Relaxed structures from a DFT study of a vacancy of As next to a vacancy of Ga in GaAs (F-43m)

They can include metastable forms and reference structures, such as a clean host or a free molecule. Learned potentials proposed many of the starting structures, and made any amorphous part.

A periodic cell (127 As and 127 Ga atoms, charge +1, net moment 1 μB), relaxed in HSE06:
254
Lattice="-11.3671 11.3671 11.3671 11.3671 -11.3671 11.3671 11.3671 11.3671 -11.3671" pbc="T T T"
Ga 11.36 11.359 -11.36
As 9.945 12.787 -9.943
Ga 11.365 8.526 -8.525
Ga 8.525 11.363 -8.524
As 9.95 9.949 -7.098
As 7.113 12.798 -7.109
Ga 8.508 8.509 -5.718
Ga 8.532 14.193 -5.656
Ga 5.688 17.044 -5.674
As 12.8 4.267 -4.265
As 10.012 7.177 -4.283
As 7.171 9.993 -4.268
As 4.266 12.793 -4.258
As 7.106 15.619 -4.251
As 4.263 18.468 -4.262
As 9.942 12.763 -4.234
Ga 8.86 5.404 -3.161
Ga 5.385 8.856 -3.14
Ga 17.053 2.844 -2.842
Ga 14.22 5.694 -2.839
Ga 11.359 8.653 -2.752
Ga 5.706 14.186 -2.819
Ga 2.851 17.044 -2.837
Ga 8.639 11.308 -2.705
As 4.236 4.245 -1.451
As 12.8 1.415 -1.412
As 18.471 1.421 -1.422
As 9.984 4.251 -1.38
As 15.635 4.268 -1.421
As 12.805 7.133 -1.443
As 4.257 9.993 -1.354
As 1.415 12.798 -1.412
As 7.122 12.757 -1.402
As 4.274 15.619 -1.419
As 1.427 18.467 -1.42
As 9.806 9.732 -1.242
Ga 11.288 11.289 -0.072
Ga 11.365 0 -0.001
Ga 17.047 0.006 -0.005
Ga 2.805 2.811 0.021
Ga 8.51 2.81 -0.015
Ga 19.886 2.837 0.004
Ga 14.211 2.859 -0.002
Ga 11.389 5.765 0.004
Ga 2.806 8.51 -0.016
Ga 0 11.363 0
Ga 2.869 14.193 0.007
Ga 8.539 14.186 0.014
Ga 0.011 17.044 -0.002
Ga 5.692 17.039 0.006
Ga 2.842 19.884 0.005
Ga 5.82 11.308 0.114
Ga 5.364 5.404 0.335
As 7.283 9.732 1.282
As 1.422 -1.423 1.422
As 12.786 -1.419 1.42
As 18.471 -1.416 1.415
As 4.262 1.417 1.427
As 9.947 1.43 1.423
As 15.627 1.429 1.421
As 1.412 4.265 1.429
As 12.782 4.285 1.419
As -1.428 7.104 1.429
As 9.946 7.152 1.421
As 1.427 9.949 1.425
As 9.942 12.745 1.417
As -1.419 12.787 1.42
As 4.291 12.763 1.418
As 1.434 15.621 1.418
As 7.109 15.618 1.422
As -1.413 18.471 1.415
As 7.145 4.251 1.459
As 4.242 7.177 1.487
Ga 8.524 0 2.84
Ga 14.201 0.012 2.835
Ga 17.048 2.849 2.841
Ga 11.364 2.866 2.839
Ga 14.211 5.697 2.845
Ga 0 8.526 2.84
Ga 11.367 8.566 2.842
Ga 5.773 8.653 2.834
Ga 8.453 11.289 2.764
Ga -2.835 11.359 2.835
Ga 2.86 11.372 2.846
Ga 0.012 14.202 2.835
Ga 5.691 14.195 2.848
Ga 2.854 17.042 2.837
Ga 2.835 -0.007 2.853
Ga -0.008 2.835 2.854
Ga 5.669 2.819 2.879
Ga -2.844 5.676 2.854
Ga 2.814 5.681 2.877
Ga 8.529 5.765 2.865
As 7.115 12.764 4.244
As 1.439 18.479 4.249
As 4.268 -1.423 4.262
As 9.945 -1.419 4.261
As 15.629 -1.413 4.258
As 1.419 1.42 4.267
As 7.112 1.415 4.275
As 12.783 1.433 4.258
As -1.425 4.253 4.276
As 4.26 4.267 4.276
As 9.944 4.285 4.257
As 15.629 4.266 4.265
As -4.263 7.1 4.27
As 1.407 7.112 4.281
As 7.082 7.133 4.28
As 12.784 7.112 4.259
As -1.42 9.944 4.264
As 4.258 9.95 4.275
As 9.934 9.968 4.257
As 1.425 12.787 4.261
As -1.413 15.632 4.255
As 4.269 15.626 4.261
Ga 14.171 -2.823 5.647
Ga -2.822 14.178 5.647
Ga 2.849 -2.839 5.69
Ga 8.518 -2.841 5.678
Ga 0.004 0.005 5.702
Ga 5.678 -0.003 5.692
Ga 11.36 0.012 5.676
Ga 17.05 0.026 5.667
Ga 2.837 2.838 5.694
Ga 14.208 2.848 5.683
Ga 8.523 2.859 5.686
Ga -0.006 5.675 5.696
Ga 5.686 5.694 5.695
Ga 11.37 5.697 5.686
Ga -2.837 8.517 5.684
Ga 2.848 8.528 5.691
Ga 8.541 8.536 5.684
Ga -5.682 11.359 5.684
Ga 0.011 11.36 5.677
Ga 5.688 11.376 5.68
Ga 11.361 11.366 5.679
Ga 2.851 14.205 5.679
Ga 8.519 14.192 5.668
Ga 0.034 17.048 5.656
As 4.271 -4.262 7.102
As 9.938 -4.266 7.097
As 15.604 -4.292 7.079
As 1.433 -1.417 7.1
As 7.105 -1.422 7.106
As 12.783 -1.413 7.105
As 4.265 1.423 7.108
As 9.945 1.429 7.102
As 1.419 4.259 7.111
As 7.104 4.268 7.11
As 12.79 4.266 7.104
As -1.423 7.1 7.112
As 4.26 7.105 7.114
As 9.949 7.109 7.11
As -4.262 9.939 7.103
As 1.42 9.945 7.11
As 7.106 9.949 7.103
As -7.106 12.789 7.104
As -1.415 12.784 7.104
As 4.266 12.79 7.108
As -4.293 15.613 7.078
As 7.107 15.622 7.097
Ga 11.355 -8.526 8.526
Ga 8.517 -5.687 8.521
Ga 14.153 -5.667 8.536
Ga 5.68 -2.837 8.531
Ga 11.343 -2.832 8.511
Ga 2.837 0.009 8.53
Ga 8.52 0.006 8.522
Ga 14.192 0.026 8.525
Ga 0.006 2.828 8.533
Ga 5.683 2.844 8.528
Ga 11.366 2.849 8.523
Ga -2.837 5.672 8.535
Ga 2.841 5.68 8.53
Ga 8.53 5.688 8.527
Ga -5.681 8.517 8.528
Ga 0.002 8.519 8.527
Ga 5.688 8.53 8.523
Ga 11.374 8.524 8.529
Ga -2.83 11.346 8.515
Ga -8.525 11.359 8.527
Ga 2.85 11.364 8.52
Ga 8.525 11.366 8.524
Ga -5.669 14.166 8.54
Ga 0.037 14.186 8.511
As 9.937 -7.107 9.947
As 7.103 -4.263 9.945
As 12.748 -4.26 9.948
As 4.261 -1.418 9.948
As 9.94 -1.416 9.946
As 7.103 1.421 9.946
As 4.255 4.254 9.95
As 9.948 4.264 9.948
As -4.261 7.097 9.948
As 1.418 7.1 9.949
As 7.103 7.104 9.946
As -7.106 9.939 9.947
As -1.418 9.941 9.95
As 4.264 9.945 9.947
As 9.946 9.944 9.946
As -4.261 12.756 9.948
As 1.401 1.396 9.957
As -1.42 4.251 9.951
Ga 5.685 -5.679 11.372
Ga 11.343 -5.694 11.378
Ga 2.841 -2.831 11.383
Ga 8.521 -2.844 11.367
Ga 5.682 -0.001 11.367
Ga 2.826 2.825 11.362
Ga 8.528 2.837 11.362
Ga -0.002 5.674 11.366
Ga 5.679 5.68 11.359
Ga -2.843 8.518 11.367
Ga 2.836 8.526 11.36
Ga 8.525 8.523 11.363
Ga -5.694 11.346 11.379
As 7.106 -7.103 12.79
As 4.268 -4.258 12.792
As 1.415 -1.399 12.776
As 7.103 -1.423 12.789
As 4.261 1.421 12.787
As 1.413 4.249 12.788
As 7.104 4.26 12.779
As -7.098 7.1 12.786
As -1.423 7.098 12.786
As 4.255 7.101 12.78
As -4.259 9.941 12.791
Ga 5.686 -2.843 14.216
Ga 2.837 -0.001 14.203
Ga -0.017 2.813 14.192
Ga 5.683 2.841 14.197
Ga -2.844 5.674 14.207
Ga 2.833 5.677 14.194
Ga 8.536 5.673 14.185
Ga -5.682 8.519 14.212
Ga -0.011 8.528 14.199
Ga 5.668 8.536 14.185
As 4.261 -1.419 15.63
As 1.42 1.42 15.629
As 7.098 1.411 15.619
As -1.422 4.249 15.622
As 4.258 4.26 15.625
As -4.261 7.1 15.628
As 1.407 7.095 15.616
As 7.105 7.108 15.591
Ga 2.836 2.838 17.046
Ga -0.015 5.677 17.043
Ga 5.694 5.7 16.995
Ga 2.843 -2.839 17.052
Ga -5.68 5.68 17.05
As 1.42 -1.419 18.471
As -1.422 1.421 18.471
As 1.415 4.26 18.468
As 1.41 1.411 21.307

A periodic cell (127 As and 127 Ga atoms), relaxed in r2SCAN:
254
Lattice="-11.3357 11.3357 11.3357 11.3357 -11.3357 11.3357 11.3357 11.3357 -11.3357" pbc="T T T"
As 12.753 9.916 -9.915
As 9.918 12.75 -9.915
Ga 11.332 8.502 -8.496
Ga 8.504 11.33 -8.497
As 12.766 7.093 -7.088
As 9.923 9.921 -7.072
As 7.096 12.763 -7.088
Ga 8.487 8.484 -5.69
As 9.977 7.152 -4.253
As 7.155 9.973 -4.252
As 12.763 4.255 -4.244
As 4.258 12.76 -4.243
Ga 8.836 5.388 -3.111
Ga 5.391 8.833 -3.11
Ga 17.001 2.839 -2.83
Ga 14.16 5.689 -2.809
Ga 5.692 14.158 -2.809
Ga 2.842 16.999 -2.83
Ga 11.314 8.625 -2.717
Ga 8.627 11.313 -2.718
As 12.766 1.41 -1.406
As 18.42 1.417 -1.419
As 4.239 4.236 -1.439
As 15.586 4.256 -1.414
As 12.737 7.093 -1.405
As 7.096 12.735 -1.406
As 1.413 12.763 -1.406
As 4.259 15.583 -1.414
As 1.419 18.418 -1.419
As 9.976 4.246 -1.347
As 9.744 9.743 -1.262
As 4.249 9.974 -1.347
Ga 11.251 11.249 -0.074
Ga 11.332 0.002 0.003
Ga 17.004 0.003 -0.002
Ga 2.806 2.804 0.02
Ga 8.487 2.809 -0.014
Ga 14.172 2.846 0.01
Ga 19.83 2.829 0.004
Ga 2.811 8.484 -0.014
Ga 14.149 8.511 0.012
Ga 0.005 11.33 0.003
Ga 8.513 14.146 0.012
Ga 2.849 14.17 0.01
Ga 0.005 17.001 -0.002
Ga 2.831 19.828 0.004
Ga -0.006 22.662 0.006
Ga 11.315 5.781 0.126
Ga 5.784 11.313 0.126
Ga 5.393 5.39 0.332
As 9.746 7.236 1.244
As 7.239 9.743 1.243
As 7.088 -1.423 1.422
As 12.753 -1.417 1.417
As 18.424 -1.415 1.414
As 4.255 1.411 1.425
As 9.923 1.427 1.422
As 15.59 1.417 1.418
As 1.414 4.252 1.424
As 12.756 4.257 1.418
As -1.421 7.086 1.422
As 15.579 7.087 1.421
As 1.43 9.921 1.422
As 12.713 9.91 1.412
As 9.913 12.71 1.412
As -1.414 12.75 1.417
As 4.259 12.754 1.418
As 1.42 15.587 1.417
As 7.09 15.577 1.421
As -1.413 18.421 1.413
As 7.155 4.247 1.474
As 4.249 7.152 1.475
Ga 5.668 -2.839 2.84
Ga 2.83 -0.006 2.845
Ga 8.504 0.002 2.831
Ga 14.166 0.007 2.831
Ga -0.004 2.827 2.845
Ga 17 2.839 2.835
Ga 11.344 2.854 2.843
Ga -2.837 5.666 2.84
Ga 14.163 5.671 2.846
Ga 8.628 5.781 2.814
Ga 11.251 8.424 2.75
Ga 0.005 8.502 2.831
Ga 5.784 8.625 2.814
Ga 8.428 11.249 2.75
Ga -2.829 11.327 2.828
Ga 2.857 11.341 2.842
Ga 0.01 14.163 2.831
Ga 5.674 14.161 2.846
Ga 2.842 16.997 2.835
Ga 5.668 2.818 2.862
Ga 2.821 5.665 2.861
As 15.59 -1.413 4.248
As 7.096 7.093 4.236
As 12.731 7.096 4.23
As 9.913 9.91 4.212
As 7.098 12.728 4.23
As -1.41 15.588 4.248
As 7.085 -4.256 4.254
As 4.254 -1.42 4.254
As 9.918 -1.417 4.252
As 1.418 1.415 4.256
As 7.096 1.41 4.265
As 12.754 1.419 4.253
As -1.417 4.252 4.254
As 4.258 4.255 4.262
As 9.92 4.257 4.255
As 15.59 4.252 4.256
As -4.253 7.082 4.253
As 1.413 7.093 4.264
As -1.414 9.916 4.252
As 4.259 9.917 4.255
As 1.422 12.751 4.252
As 4.255 15.587 4.256
Ga 14.142 -2.818 5.64
Ga 8.513 8.511 5.648
Ga 11.316 11.313 5.639
Ga -2.815 14.139 5.64
Ga 5.665 -5.667 5.677
Ga 2.837 -2.827 5.684
Ga 8.495 -2.833 5.666
Ga 0.008 0.005 5.691
Ga 5.665 -0.001 5.676
Ga 11.332 0.008 5.664
Ga 17.003 0.025 5.655
Ga -2.824 2.834 5.684
Ga 2.836 2.833 5.675
Ga 8.511 2.846 5.671
Ga 14.172 2.837 5.67
Ga -5.665 5.663 5.676
Ga 0.001 5.662 5.676
Ga 5.692 5.689 5.658
Ga 11.347 5.671 5.662
Ga -2.831 8.492 5.666
Ga 2.849 8.508 5.671
Ga 14.155 8.49 5.654
Ga 0.01 11.33 5.665
Ga 5.674 11.344 5.662
Ga 2.84 14.169 5.67
Ga 8.493 14.152 5.653
Ga 0.027 17 5.655
As 4.25 -4.251 7.093
As 9.911 -4.255 7.081
As 15.574 -4.276 7.073
As 1.421 -1.419 7.094
As 7.084 -1.419 7.089
As 12.749 -1.413 7.089
As -1.416 1.418 7.094
As 4.254 1.419 7.089
As 9.919 1.417 7.089
As -4.248 4.248 7.093
As 1.421 4.251 7.09
As 7.087 4.256 7.085
As 12.757 4.252 7.088
As -1.416 7.082 7.089
As 4.259 7.084 7.085
As 9.923 7.087 7.078
As 15.582 7.084 7.081
As -4.253 9.909 7.081
As 1.42 9.916 7.089
As 7.09 9.92 7.078
As 12.747 9.917 7.074
As -1.41 12.747 7.089
As 9.92 12.745 7.074
As 4.255 12.754 7.088
As -4.273 15.572 7.073
As 7.086 15.579 7.08
Ga 8.492 -5.671 8.501
Ga 14.125 -5.656 8.517
Ga 5.66 -2.828 8.511
Ga 11.316 -2.828 8.492
Ga 2.827 0.009 8.508
Ga 8.499 0.003 8.503
Ga 14.156 0.024 8.502
Ga 0.012 2.825 8.508
Ga 5.671 2.839 8.5
Ga 11.337 2.839 8.499
Ga -2.826 5.658 8.511
Ga 2.842 5.668 8.5
Ga 8.51 5.673 8.495
Ga -5.669 8.489 8.501
Ga 0.005 8.496 8.503
Ga 5.676 8.507 8.495
Ga 11.338 8.498 8.496
Ga -2.825 11.313 8.492
Ga 2.842 11.334 8.499
Ga 8.5 11.335 8.496
Ga -5.653 14.123 8.517
Ga 0.028 14.153 8.502
As 9.911 -7.091 9.918
As 7.081 -4.252 9.921
As 12.721 -4.25 9.923
As 4.244 -1.416 9.925
As 9.915 -1.415 9.923
As 1.395 1.393 9.933
As 7.082 1.416 9.919
As -1.413 4.241 9.925
As 4.246 4.243 9.921
As 9.919 4.252 9.919
As -4.249 7.078 9.921
As 1.419 7.08 9.919
As 7.086 7.084 9.915
As -7.089 9.909 9.918
As -1.413 9.912 9.923
As 4.255 9.917 9.919
As 9.92 9.917 9.915
As -4.247 12.718 9.923
Ga 5.66 -5.662 11.344
Ga 11.316 -5.681 11.345
Ga 8.496 -2.836 11.337
Ga 5.661 -0.001 11.335
Ga 2.819 2.816 11.328
Ga 8.505 2.829 11.329
Ga -5.66 5.658 11.344
Ga 0.002 5.659 11.335
Ga 5.667 5.664 11.326
Ga -2.833 8.494 11.337
Ga 2.831 8.503 11.329
Ga 8.502 8.5 11.331
Ga -5.678 11.313 11.345
As 7.083 4.244 12.746
As 4.247 7.081 12.746
As 7.084 -7.083 12.754
As 7.081 -1.419 12.754
As 4.24 1.409 12.754
As 1.412 4.237 12.754
As -7.081 7.082 12.754
As -1.416 7.078 12.754
Ga 8.511 5.655 14.15
Ga 5.661 -2.838 14.172
Ga 2.805 -0.023 14.15
Ga -0.02 2.803 14.15
Ga 5.662 2.827 14.158
Ga -2.835 5.659 14.172
Ga 2.829 5.66 14.158
Ga -0.006 8.504 14.164
Ga 5.658 8.508 14.15
As 4.24 -1.419 15.582
As 1.411 1.409 15.582
As 7.077 1.407 15.579
As -1.416 4.237 15.582
As 4.248 4.246 15.587
As 1.409 7.074 15.579
As 7.088 7.085 15.555
Ga 5.662 -0.015 16.999
Ga 2.825 2.823 16.995
Ga -0.012 5.66 16.999
Ga 5.682 5.68 16.96
As 4.248 1.414 18.419
As 1.416 4.246 18.419
Ga 2.829 -0.015 19.832
Ga -0.012 2.827 19.832
As 1.409 1.407 21.247

A periodic cell (127 As and 127 Ga atoms), relaxed in HSE06:
254
Lattice="-11.3671 11.3671 11.3671 11.3671 -11.3671 11.3671 11.3671 11.3671 -11.3671" pbc="T T T"
Ga 11.442 8.61 -8.61
Ga 8.609 11.442 -8.609
As 7.109 7.11 -7.11
As 12.775 7.127 -7.126
As 9.952 9.952 -7.144
As 7.125 12.776 -7.126
Ga 5.692 5.693 -5.692
Ga 11.376 5.7 -5.699
Ga 17.045 5.682 -5.682
Ga 8.545 8.546 -5.713
Ga 14.203 8.514 -5.691
Ga 5.698 11.376 -5.699
Ga 11.355 11.356 -5.705
Ga 8.514 14.204 -5.69
Ga 5.681 17.045 -5.682
As 7.104 4.266 -4.265
As 12.786 4.269 -4.268
As 18.462 4.257 -4.256
As 4.265 7.105 -4.265
As 9.945 7.11 -4.274
As 15.626 7.101 -4.26
As 7.109 9.946 -4.274
As 12.783 9.943 -4.27
As 4.267 12.787 -4.268
As 9.942 12.784 -4.27
As 7.1 15.627 -4.26
As 4.256 18.463 -4.256
Ga 5.729 2.827 -2.827
Ga 11.377 2.844 -2.843
Ga 17.061 2.819 -2.818
Ga 2.826 5.73 -2.827
Ga 8.538 5.689 -2.848
Ga 14.211 5.676 -2.839
Ga 5.688 8.538 -2.848
Ga 11.368 8.524 -2.849
Ga 2.843 11.378 -2.843
Ga 8.523 11.369 -2.849
Ga 5.675 14.212 -2.839
Ga 2.818 17.062 -2.818
As 7.138 1.418 -1.418
As 12.792 1.421 -1.42
As 18.486 1.41 -1.41
As 4.278 4.279 -1.444
As 9.953 4.268 -1.423
As 15.63 4.256 -1.419
As 1.417 7.139 -1.418
As 7.114 7.114 -1.429
As 12.788 7.103 -1.424
As 9.946 9.947 -1.425
As 4.267 9.954 -1.423
As 1.42 12.792 -1.42
As 7.102 12.789 -1.424
As 4.255 15.631 -1.419
As 1.409 18.487 -1.41
Ga 5.707 0.016 -0.016
Ga 11.372 0.001 -0.001
Ga 17.071 -0.011 0.012
Ga 14.216 2.834 0.007
Ga 8.546 2.853 0.009
Ga 0.016 5.708 -0.016
Ga 5.714 5.715 0.018
Ga 11.374 5.687 0.003
Ga 17.048 5.669 0.008
Ga 2.852 8.546 0.009
Ga 8.532 8.533 0.004
Ga 14.208 8.521 -0.003
Ga 0 11.373 -0.001
Ga 5.686 11.375 0.003
Ga 2.833 14.217 0.007
Ga 8.52 14.209 -0.003
Ga 5.668 17.049 0.008
Ga -0.012 17.072 0.011
Ga 19.913 2.723 0.129
Ga 2.721 19.914 0.129
Ga 3.131 3.132 0.347
As 1.259 -1.244 1.244
As -1.246 1.26 1.245
As 7.091 -1.424 1.424
As 12.792 -1.42 1.421
As 18.511 -1.415 1.415
As 9.95 1.418 1.425
As 15.636 1.416 1.424
As 7.107 4.26 1.428
As 12.788 4.259 1.421
As 18.468 4.254 1.421
As -1.425 7.092 1.424
As 4.259 7.108 1.428
As 9.946 7.105 1.423
As 15.627 7.102 1.42
As 7.104 9.947 1.423
As 12.785 9.943 1.416
As 1.417 9.951 1.425
As -1.421 12.793 1.421
As 4.258 12.789 1.421
As 9.942 12.785 1.416
As 1.416 15.638 1.424
As 7.101 15.628 1.42
As -1.415 18.512 1.415
As 4.254 18.469 1.421
As 4.267 1.35 1.481
As 1.35 4.268 1.481
Ga 5.66 -2.849 2.849
Ga 11.362 -2.834 2.834
Ga 17.079 -2.821 2.822
Ga 2.721 -0.128 2.82
Ga 8.521 -0.002 2.838
Ga 14.215 0.002 2.843
Ga -0.129 2.722 2.821
Ga 11.37 2.842 2.847
Ga -2.85 5.661 2.849
Ga 14.212 5.676 2.841
Ga -0.003 8.521 2.838
Ga 11.364 8.529 2.846
Ga -2.834 11.363 2.834
Ga 2.841 11.371 2.847
Ga 8.528 11.365 2.846
Ga 0.001 14.216 2.843
Ga 5.675 14.213 2.841
Ga -2.822 17.08 2.822
Ga 5.699 2.841 2.87
Ga 17.057 2.837 2.853
Ga 2.84 5.699 2.87
Ga 8.529 5.688 2.852
Ga 5.687 8.529 2.852
Ga 2.836 17.058 2.853
As 1.409 1.41 4.247
As 7.1 -4.263 4.263
As 12.796 -4.253 4.253
As 4.254 -1.421 4.265
As 9.943 -1.42 4.263
As 15.641 -1.421 4.257
As 7.11 1.411 4.277
As 12.79 1.422 4.264
As -1.422 4.255 4.265
As 4.256 4.257 4.271
As 9.946 4.26 4.265
As 15.627 4.259 4.266
As -4.264 7.1 4.263
As 1.41 7.111 4.277
As 7.103 7.104 4.267
As 12.777 7.091 4.256
As -1.421 9.944 4.262
As 4.26 9.947 4.265
As 9.942 9.943 4.275
As -4.253 12.797 4.253
As 1.421 12.791 4.264
As 7.09 12.778 4.256
As -1.422 15.641 4.257
As 4.259 15.628 4.266
Ga 11.348 -5.652 5.653
Ga 8.515 -2.837 5.679
Ga 14.214 -2.829 5.678
Ga 5.668 -0.008 5.685
Ga 11.364 0.008 5.68
Ga 2.818 2.819 5.673
Ga 8.525 2.846 5.692
Ga 14.206 2.845 5.691
Ga -0.009 5.669 5.685
Ga 5.681 5.682 5.689
Ga 11.358 5.682 5.698
Ga -2.838 8.516 5.679
Ga 2.845 8.526 5.692
Ga 8.517 8.518 5.706
Ga 14.207 8.497 5.668
Ga -5.653 11.349 5.653
Ga 0.007 11.364 5.68
Ga 5.681 11.359 5.698
Ga -2.83 14.215 5.678
Ga 2.844 14.207 5.691
Ga 8.496 14.208 5.668
As 12.811 -7.088 7.089
As 9.939 -4.259 7.108
As 7.101 -1.42 7.107
As 12.789 -1.413 7.1
As 4.255 1.419 7.103
As 9.946 1.422 7.108
As 1.419 4.255 7.103
As 7.1 4.26 7.108
As 12.786 4.264 7.112
As -1.421 7.102 7.107
As 4.259 7.101 7.108
As 9.945 7.101 7.112
As -4.26 9.94 7.108
As 1.421 9.947 7.108
As 7.101 9.946 7.112
As 12.717 9.886 7.099
As 9.885 12.717 7.099
As -7.089 12.811 7.088
As -1.414 12.79 7.1
As 4.263 12.787 7.112
Ga 11.02 -8.235 8.235
Ga -8.235 11.02 8.235
Ga 8.496 -5.668 8.526
Ga 5.675 -2.841 8.522
Ga 11.357 -2.821 8.514
Ga 2.833 -0.007 8.517
Ga 8.52 0.004 8.525
Ga -0.008 2.834 8.517
Ga 5.675 2.839 8.522
Ga 11.359 2.85 8.533
Ga -2.842 5.676 8.522
Ga 2.839 5.676 8.522
Ga 8.514 5.691 8.531
Ga -5.668 8.497 8.526
Ga 0.003 8.521 8.525
Ga 5.69 8.514 8.531
Ga -2.821 11.358 8.514
Ga 2.849 11.36 8.533
Ga 11.238 8.546 8.644
Ga 8.545 11.239 8.644
As 4.258 -1.42 9.946
As 9.942 -1.416 9.949
As 1.42 1.42 9.942
As 7.102 1.424 9.946
As -1.421 4.259 9.946
As 4.267 4.268 9.947
As 1.423 7.103 9.946
As -1.417 9.943 9.949
As 9.885 -7.099 10.017
As 7.09 -4.256 9.956
As 9.942 4.27 9.951
As -4.257 7.091 9.956
As 7.125 7.126 9.959
As -7.1 9.886 10.017
As 4.269 9.943 9.951
As 10.121 10.122 10.106
Ga 8.609 8.609 11.292
Ga 8.528 -2.846 11.369
Ga 0 0.001 11.361
Ga 5.686 -0.003 11.36
Ga 2.843 2.844 11.357
Ga 8.523 2.849 11.365
Ga -0.003 5.687 11.36
Ga 5.698 5.699 11.358
Ga -2.846 8.529 11.369
Ga 2.848 8.524 11.365
As 7.104 -1.423 12.787
As 4.267 1.423 12.78
As 1.422 4.268 12.78
As 7.11 4.274 12.789
As -1.424 7.105 12.787
As 4.273 7.11 12.789
Ga 5.687 -2.852 14.205
Ga 2.853 -0.009 14.188
Ga 5.688 2.848 14.196
Ga -0.01 2.853 14.188
Ga -2.852 5.688 14.205
Ga 2.847 5.689 14.196
As 4.259 -1.427 15.626
As 1.417 1.418 15.596
As -1.428 4.26 15.626
As 4.265 4.265 15.629
Ga 0.016 0.016 17.027
Ga 2.826 2.827 17.005
